Relaxed structures from a DFT study of SiClCH3 adsorbed on Si-terminated Mo5Si3(110)

They can include metastable forms and reference structures, such as a clean host or a free molecule. Learned potentials proposed many of the starting structures, and made any amorphous part.

A slab (CClH3Mo30Si25), relaxed in rev-vdW-DF2 with the first 21 atoms held:
60
Lattice="10.0396 0 0 -0.743 10.012 0 0 0 25" pbc="T T F"
Si 9.141 0.834 6
Si 7.344 2.503 6
Si 5.547 4.172 6
Si 3.75 5.84 6
Si 1.953 7.509 6
Si 0.156 9.178 6
Mo 6.842 0.161 7.01
Mo 1.4 1.508 7.01
Mo 3.248 3.498 7.01
Mo 7.846 4.845 7.01
Mo -0.346 6.835 7.01
Mo 4.251 8.183 7.01
Si 4.121 0.834 7.129
Si 0.527 4.172 7.129
Si 6.973 7.509 7.129
Mo 8.93 2.409 8.058
Mo 5.758 2.597 8.058
Mo 5.335 5.746 8.058
Mo 2.164 5.935 8.058
Mo 1.741 9.083 8.058
Mo 8.61 9.272 8.058
Mo 5.004 0.014 9.419
Si 0.784 0.846 9.409
Si 7.472 0.83 9.381
Mo 3.235 1.657 9.436
Mo 1.413 3.349 9.432
Si 3.862 4.162 9.409
Si 7.218 4.176 9.38
Mo -0.356 4.991 9.418
Mo 7.853 6.692 9.426
Si 0.275 7.511 9.38
Si 3.63 7.505 9.381
Mo 6.092 8.327 9.426
Mo 8.952 2.421 10.731
Mo 5.74 2.584 10.726
Mo 5.341 5.75 10.725
Mo 2.153 5.911 10.731
Mo 1.753 9.103 10.726
Mo 8.606 9.267 10.725
Mo 6.838 0.156 11.738
Mo 7.85 4.849 11.736
Mo -0.349 6.831 11.736
Mo 4.256 8.187 11.738
Si 4.143 0.814 11.797
Si 0.501 4.196 11.8
Si 6.973 7.509 11.833
Mo 1.378 1.475 11.875
Mo 3.279 3.523 11.874
Si 7.347 2.503 12.745
Si 1.953 7.507 12.745
Si 9.114 0.836 12.77
Si 5.576 4.166 12.771
Si 3.746 5.867 12.77
Si 0.163 9.149 12.771
Si 2.332 2.496 13.977
H 4.05 0.903 14.838
Cl 1.028 3.708 15.138
C 3.317 1.584 15.298
H 2.638 0.999 15.936
H 3.851 2.306 15.934

A slab (CClH3Mo30Si25), relaxed in rev-vdW-DF2 with the first 21 atoms held:
60
Lattice="10.0396 0 0 -0.743 10.012 0 0 0 25" pbc="T T F"
Si 9.141 0.834 6
Si 7.344 2.503 6
Si 5.547 4.172 6
Si 3.75 5.84 6
Si 1.953 7.509 6
Si 0.156 9.178 6
Mo 6.842 0.161 7.01
Mo 1.4 1.508 7.01
Mo 3.248 3.498 7.01
Mo 7.846 4.845 7.01
Mo -0.346 6.835 7.01
Mo 4.251 8.183 7.01
Si 4.121 0.834 7.129
Si 0.527 4.172 7.129
Si 6.973 7.509 7.129
Mo 8.93 2.409 8.058
Mo 5.758 2.597 8.058
Mo 5.335 5.746 8.058
Mo 2.164 5.935 8.058
Mo 1.741 9.083 8.058
Mo 8.61 9.272 8.058
Mo 5.003 0.013 9.429
Si 0.773 0.835 9.384
Si 7.47 0.829 9.382
Mo 3.241 1.655 9.429
Mo 1.41 3.349 9.419
Si 3.866 4.176 9.382
Si 7.204 4.184 9.374
Mo -0.357 4.989 9.423
Mo 7.85 6.691 9.433
Si 0.286 7.502 9.38
Si 3.63 7.499 9.381
Mo 6.089 8.324 9.432
Mo 8.954 2.424 10.724
Mo 5.729 2.583 10.715
Mo 2.166 5.909 10.745
Mo 1.758 9.12 10.719
Mo 8.594 9.25 10.739
Mo 5.318 5.754 10.777
Mo 6.828 0.149 11.738
Mo 7.881 4.854 11.709
Mo -0.351 6.82 11.727
Mo 4.269 8.229 11.728
Si 4.119 0.843 11.841
Mo 1.401 1.504 11.763
Mo 3.242 3.483 11.813
Si 0.534 4.174 11.8
Si 6.972 7.505 11.843
Si 7.34 2.495 12.731
Si 5.599 4.159 12.748
Si 1.949 7.526 12.717
Si 9.142 0.836 12.767
Si 0.159 9.173 12.764
Si 3.781 5.917 12.903
Si 2.969 4.016 14.232
Cl 1.101 4.55 15.083
H 4.954 3.189 15.519
C 3.93 3.503 15.765
H 3.4 2.654 16.225
H 3.962 4.322 16.497
